Relaxed structures: R-3m CuAlO2(01-12) on P63mc CdS(10-10)

5 cells of CuAlO2(01-12) on 3 of CdS(10-10), with [4-1-3-1] along [1-21-3]; the film is strained by +4.1% and −3.0% in the plane and −0.4% along its normal. The learned potential PET-MAD placed the film on the substrate, for up to three pairs of terminations. DFT then relaxed up to 6 Å on each side of the interface, with the rest of the substrate held and the rest of the film rigid, and the same atoms of each slab alone.

The strained slab of R-3m CuAlO2(01-12) alone (40 Al, 40 Cu and 80 O atoms), relaxed in r2SCAN+rVV10:
160
Lattice="4.1492 6.7608 0 -8.2985 6.7608 0 0 0 30.72" pbc="T T F"
O -4.083 5.018 6.7
O 1.726 6.37 6.7
O -4.913 7.722 6.7
O 0.895 9.074 6.7
O -5.743 10.427 6.7
Cu 0.789 3.303 7.175
Al -2.718 3.946 7.243
Al 3.091 5.298 7.243
Cu -0.04 6.007 7.175
Al -3.548 6.651 7.243
Cu -6.679 7.359 7.175
Al 2.261 8.003 7.243
Cu -0.87 8.711 7.175
Al -4.378 9.355 7.242
Cu -1.7 11.416 7.175
O -0.2 0.236 7.553
O -1.03 2.941 7.553
O -1.859 5.644 7.553
O -2.689 8.349 7.553
O -3.519 11.053 7.553
O -2.921 3.862 9.069
O 2.888 5.215 9.069
O -3.751 6.567 9.069
O 2.058 7.919 9.069
O -4.58 9.271 9.069
Al -1.363 2.845 9.487
Cu 1.11 4.869 9.526
Al -2.193 5.549 9.487
Cu -5.529 6.221 9.526
Al 3.616 6.902 9.487
Cu 0.28 7.573 9.526
Al -3.023 8.254 9.487
Cu -6.359 8.925 9.526
Cu -0.55 10.277 9.526
Al -3.853 10.958 9.487
O 0.167 1.82 9.971
O -0.663 4.524 9.971
O -1.492 7.228 9.971
O -2.322 9.933 9.971
O -3.152 12.637 9.971
O -1.777 2.715 11.342
O -2.607 5.419 11.342
O 3.202 6.771 11.342
O -3.436 8.123 11.342
O -4.266 10.828 11.342
Al -0.239 1.692 11.837
Cu 2.251 3.719 11.838
Al -1.069 4.396 11.837
Cu -4.388 5.071 11.838
Cu 1.421 6.423 11.838
Al -1.899 7.1 11.837
Cu -5.218 7.775 11.838
Cu 0.591 9.127 11.838
Al -2.729 9.805 11.837
Al -3.559 12.509 11.837
O 0.473 3.367 12.348
O -0.357 6.071 12.348
O -6.996 7.423 12.348
O -1.187 8.775 12.348
O -2.017 11.48 12.348
O -0.691 1.529 13.676
O -1.521 4.233 13.676
O -2.35 6.937 13.676
O -3.18 9.642 13.676
O -4.01 12.346 13.676
Al 0.02 3.201 14.186
Cu -3.298 3.876 14.187
Cu 2.511 5.228 14.187
Al -0.809 5.905 14.186
Cu -4.128 6.58 14.187
Al -7.448 7.257 14.186
Cu 1.681 7.932 14.187
Al -1.639 8.61 14.186
Cu -4.958 9.285 14.187
Al -2.469 11.314 14.186
O 0.733 4.876 14.697
O -5.906 6.228 14.697
O -0.097 7.58 14.697
O -6.736 8.933 14.697
O -0.927 10.285 14.697
O -0.431 3.038 16.025
O -1.261 5.742 16.025
O -7.9 7.094 16.025
O -2.091 8.447 16.025
O -2.921 11.151 16.025
Al 1.11 2.006 16.535
Cu -2.208 2.681 16.536
Al 0.28 4.71 16.535
Cu -3.038 5.385 16.536
Al -6.359 6.062 16.535
Cu 2.771 6.737 16.536
Al -0.55 7.415 16.535
Cu -3.868 8.089 16.536
Al -1.38 10.119 16.535
Cu -4.698 10.794 16.536
O 1.822 3.681 17.046
O -4.817 5.033 17.046
O 0.992 6.385 17.046
O -5.646 7.737 17.046
O 0.162 9.09 17.046
O 0.659 1.843 18.374
O -0.171 4.547 18.374
O -6.81 5.899 18.374
O -1.001 7.252 18.374
O -1.831 9.956 18.374
Cu -1.119 1.486 18.884
Al 1.37 3.515 18.884
Cu -1.949 4.19 18.884
Al -5.269 4.867 18.884
Al 0.54 6.219 18.884
Cu -2.779 6.894 18.884
Al -6.099 7.572 18.884
Al -0.29 8.924 18.884
Cu -3.608 9.599 18.884
Cu -4.438 12.303 18.884
O -3.73 3.842 19.376
O 2.079 5.194 19.376
O -4.559 6.546 19.376
O 1.249 7.898 19.376
O -5.389 9.25 19.376
O 0.969 3.387 20.751
O -5.67 4.739 20.751
O 0.139 6.091 20.751
O -6.499 7.443 20.751
O -0.691 8.795 20.751
Cu 0.032 0.334 21.208
Cu -0.798 3.039 21.208
Al -4.136 3.713 21.234
Al 1.673 5.065 21.234
Cu -1.628 5.743 21.208
Al -4.966 6.417 21.234
Al 0.843 7.769 21.234
Cu -2.458 8.447 21.208
Al -5.796 9.121 21.234
Cu -3.287 11.152 21.208
O -2.58 2.692 21.65
O -3.409 5.397 21.65
O 2.4 6.749 21.65
O -4.239 8.101 21.65
O -5.069 10.805 21.65
O 1.344 4.971 23.172
O -5.295 6.323 23.172
O 0.514 7.675 23.172
O -6.125 9.027 23.172
O -0.316 10.379 23.172
Al -2.781 2.613 23.485
Al -3.611 5.317 23.485
Al 2.198 6.67 23.485
Al -4.441 8.022 23.485
Al -5.271 10.726 23.485
Cu 0.358 1.904 23.564
Cu -0.472 4.608 23.564
Cu -7.11 5.96 23.564
Cu -1.301 7.312 23.564
Cu -2.131 10.017 23.564
O -1.412 1.543 24.025
O -2.242 4.247 24.025
O -3.072 6.951 24.025
O -3.902 9.656 24.025
O -4.732 12.36 24.025
